Relaxed surfaces of CaRhAl (Pnma)

Miller indices refer to the conventional cell with roughly a = 7.0 Å, b = 4.2 Å, c = 8.0 Å. A slab's termination, or an adsorbate's site, needn't be the most stable one. Unless it was free, the lattice is the bulk crystal's, which may come from another functional.

A (101) slab with N added as an adsorbate (Al16Ca16NRh16), relaxed in RPBE with the first 30 atoms held:
49
Lattice="8.6034 0 0 0 10.6636 0 0 0 23.951" pbc="T T F"
Ca 3.226 9.974 6.155
Ca 7.528 9.974 6.155
Ca 1.075 4.857 6.435
Ca 5.377 4.857 6.435
Rh 1.075 7.792 6.609
Rh 5.377 7.792 6.609
Al 3.226 2.451 7.116
Al 7.528 2.451 7.116
Rh 1.075 1.183 7.518
Rh 5.377 1.183 7.518
Al 3.226 7.044 7.629
Al 7.528 7.044 7.629
Rh 3.226 4.502 8.541
Rh 7.528 4.502 8.541
Al 1.075 9.314 8.49
Al 5.377 9.314 8.49
Al 1.075 3.198 9.22
Al 5.377 3.198 9.22
Ca 3.226 0.929 9.682
Ca 7.528 0.929 9.682
Rh 3.226 8.544 9.742
Rh 7.528 8.544 9.742
Ca 1.075 6.439 9.873
Ca 5.377 6.439 9.873
Ca 3.226 4.224 11.578
Ca 7.528 4.224 11.578
Rh 1.075 2.12 11.709
Rh 5.377 2.12 11.709
Ca 1.075 9.734 11.769
Ca 5.377 9.734 11.769
Al 3.216 7.472 12.302
Al 7.539 7.473 12.303
Al 3.23 1.245 12.866
Al 7.524 1.246 12.867
Rh 5.378 6.233 13.021
Rh 1.076 6.25 12.995
Al 1.076 3.766 13.758
Al 5.378 3.76 13.805
Rh 3.229 9.524 13.892
Rh 7.523 9.525 13.892
Al 5.376 8.295 14.376
Rh 3.224 2.905 14.611
Rh 7.532 2.905 14.612
Al 1.075 8.309 14.613
Ca 1.076 0.841 15.234
Ca 5.377 0.77 15.228
Ca 3.142 5.868 15.331
Ca 7.614 5.87 15.332
N 1.077 6.675 15.404

A (101) slab with N added as an adsorbate (Al16Ca16NRh16), relaxed in RPBE with the first 30 atoms held:
49
Lattice="8.6034 0 0 0 10.6636 0 0 0 23.951" pbc="T T F"
Ca 3.226 9.974 6.155
Ca 7.528 9.974 6.155
Ca 1.075 4.857 6.435
Ca 5.377 4.857 6.435
Rh 1.075 7.792 6.609
Rh 5.377 7.792 6.609
Al 3.226 2.451 7.116
Al 7.528 2.451 7.116
Rh 1.075 1.183 7.518
Rh 5.377 1.183 7.518
Al 3.226 7.044 7.629
Al 7.528 7.044 7.629
Rh 3.226 4.502 8.541
Rh 7.528 4.502 8.541
Al 1.075 9.314 8.49
Al 5.377 9.314 8.49
Al 1.075 3.198 9.22
Al 5.377 3.198 9.22
Ca 3.226 0.929 9.682
Ca 7.528 0.929 9.682
Rh 3.226 8.544 9.742
Rh 7.528 8.544 9.742
Ca 1.075 6.439 9.873
Ca 5.377 6.439 9.873
Ca 3.226 4.224 11.578
Ca 7.528 4.224 11.578
Rh 1.075 2.12 11.709
Rh 5.377 2.12 11.709
Ca 1.075 9.734 11.769
Ca 5.377 9.734 11.769
Al 3.226 7.521 12.276
Al 7.528 7.502 12.256
Al 7.528 1.246 12.897
Al 3.226 1.311 12.913
Rh 1.06 6.175 12.969
Rh 5.392 6.175 12.968
Al 1.108 3.683 13.811
Al 5.344 3.683 13.811
Rh 7.528 9.486 13.938
Rh 3.226 9.41 14.12
Al 1.053 8.216 14.374
Al 5.4 8.216 14.373
Rh 7.528 2.901 14.668
N 3.225 0.713 14.784
Rh 3.226 2.907 14.778
Ca 7.528 5.806 15.065
Ca 3.226 5.892 15.052
Ca 0.972 0.725 15.347
Ca 5.479 0.725 15.346
